Relaxed surfaces of Mn2SnN3 (Cmc21)

Miller indices refer to the conventional cell with roughly a = 10.0 Å, b = 5.8 Å, c = 5.4 Å. A slab's termination, or an adsorbate's site, needn't be the most stable one. Unless it was free, the lattice is the bulk crystal's, which may come from another functional.

A (110) slab (16 Mn, 24 N and 8 Sn atoms), relaxed in RPBE with the first 16 atoms held:
48
Lattice="5.9103 0 0 -0.2037 10.802 0 0 0 22.7209" pbc="T T F"
N 3.59 2.291 10.449
N 3.488 7.692 10.449
Sn 3.603 0.174 10.497
N 5.485 4.867 10.516
Sn 3.501 5.575 10.497
N 5.383 10.268 10.516
Mn 5.617 2.894 10.563
Mn 5.515 8.295 10.563
Mn 0.568 0.185 12.158
N 0.591 2.146 12.232
Sn 2.58 2.866 12.247
Mn 0.466 5.586 12.158
N 0.489 7.547 12.232
Sn 2.478 8.267 12.247
N 2.523 4.989 12.278
N 2.421 10.39 12.278
Sn 5.18 2.546 6.957
Sn 5.078 7.947 6.957
N 3.255 1.632 7.549
N 3.153 7.033 7.549
N 4.742 4.634 7.837
N 4.64 10.035 7.837
Mn 3.127 5.34 7.977
Mn 3.026 10.741 7.977
N 1.648 4.363 8.243
N 1.547 9.763 8.243
Mn 2.143 2.537 8.799
Mn 0.214 5.331 8.827
Mn 2.041 7.938 8.799
Mn 0.112 10.732 8.827
N 0.338 1.76 8.898
N 0.236 7.161 8.898
N 5.765 4.478 13.817
N 5.664 9.879 13.817
Mn 5.84 2.58 13.931
Mn 5.738 7.981 13.931
Mn 3.941 5.217 13.961
Mn 3.84 10.618 13.961
N 4.378 1.618 14.624
N 4.276 7.019 14.624
Mn 2.913 2.585 14.785
Mn 2.811 7.986 14.785
N 1.327 1.882 14.967
N 1.225 7.283 14.967
N 2.869 4.274 15.204
N 2.768 9.675 15.204
Sn 0.862 5.132 15.769
Sn 0.76 10.533 15.769

A (110) slab with H added as an adsorbate (1 H, 32 Mn, 48 N and 16 Sn atoms, net moment 0.8 μB), relaxed in RPBE with the first 48 atoms held:
97
Lattice="-11.8206 0 0 -5.7066 -10.802 0 0 0 22.7209" pbc="T T F"
Sn -10.755 -5.67 5.702
Sn -4.845 -5.67 5.702
Sn -10.857 -0.269 5.702
Sn -4.946 -0.269 5.702
N -14.658 -6.528 6.267
N -8.748 -6.528 6.267
N -8.849 -1.127 6.267
N -2.939 -1.127 6.267
N -16.2 -8.92 6.504
N -10.29 -8.92 6.504
N -10.392 -3.519 6.504
N -4.482 -3.519 6.504
Mn -14.614 -8.217 6.685
Mn -8.704 -8.217 6.685
Mn -8.806 -2.816 6.685
Mn -2.896 -2.816 6.685
N -13.149 -9.184 6.847
N -7.239 -9.184 6.847
N -13.251 -3.783 6.847
N -7.341 -3.783 6.847
Mn -11.687 -8.222 7.54
Mn -5.777 -8.222 7.54
Mn -13.586 -5.585 7.51
Mn -7.675 -5.585 7.51
Mn -11.789 -2.821 7.54
Mn -5.879 -2.821 7.54
Mn -7.777 -0.184 7.51
Mn -1.867 -0.184 7.51
N -11.762 -6.324 7.654
N -5.851 -6.324 7.654
N -11.863 -0.923 7.654
N -5.953 -0.923 7.654
N -11.026 -8.656 9.239
N -5.116 -8.656 9.239
Sn -14.948 -7.936 9.224
Sn -9.037 -7.936 9.224
N -9.094 -5.813 9.193
N -3.184 -5.813 9.193
N -11.128 -3.255 9.239
N -5.218 -3.255 9.239
Sn -9.139 -2.535 9.224
Sn -3.229 -2.535 9.224
N -9.196 -0.412 9.193
N -3.286 -0.412 9.193
Mn -16.96 -10.617 9.313
Mn -11.049 -10.617 9.313
Mn -11.151 -5.216 9.313
Mn -5.241 -5.216 9.313
N -6.045 -5.973 10.932
N -12.023 -0.596 10.95
Sn -13.904 -10.642 10.974
Sn -7.993 -10.635 10.975
N -13.976 -8.491 10.984
N -8.067 -8.485 10.984
Mn -11.939 -7.997 11.031
Mn -6.028 -7.992 11.031
N -11.931 -5.971 10.957
Sn -14.016 -5.252 10.974
Sn -8.124 -5.233 10.983
N -8.17 -3.085 10.987
N -2.255 -3.097 10.993
Mn -12.044 -2.615 11.039
Mn -6.122 -2.606 11.046
N -6.107 -0.588 10.951
N -11.266 -9.103 12.631
N -5.34 -9.102 12.623
Mn -5.467 -5.541 12.624
Mn -15.368 -8.333 12.684
Mn -9.452 -8.284 12.686
Mn -11.406 -5.524 12.683
N -11.413 -3.689 12.687
N -5.434 -3.709 12.653
Mn -9.568 -2.905 12.701
Mn -3.62 -2.884 12.675
Mn -11.466 -0.14 12.65
Mn -5.563 -0.13 12.656
N -4.03 -6.518 13.166
N -9.952 -6.458 13.258
N -10.027 -1.069 13.275
N -4.116 -1.03 13.279
Mn -14.404 -5.509 13.518
Mn -8.454 -5.509 13.496
Mn -8.541 -0.111 13.487
Mn -2.62 -0.089 13.491
N -6.848 -6.243 13.616
N -6.94 -0.848 13.64
N -12.754 -6.213 13.656
N -1.019 -0.83 13.658
N -14.236 -9.219 13.919
N -8.312 -9.203 13.921
N -8.419 -3.824 13.934
N -2.532 -3.705 14.203
Sn -12.325 -8.302 14.553
Sn -6.405 -8.307 14.553
Sn -6.52 -2.913 14.556
Sn -12.326 -2.832 14.625
H -3.069 -3.617 15.079
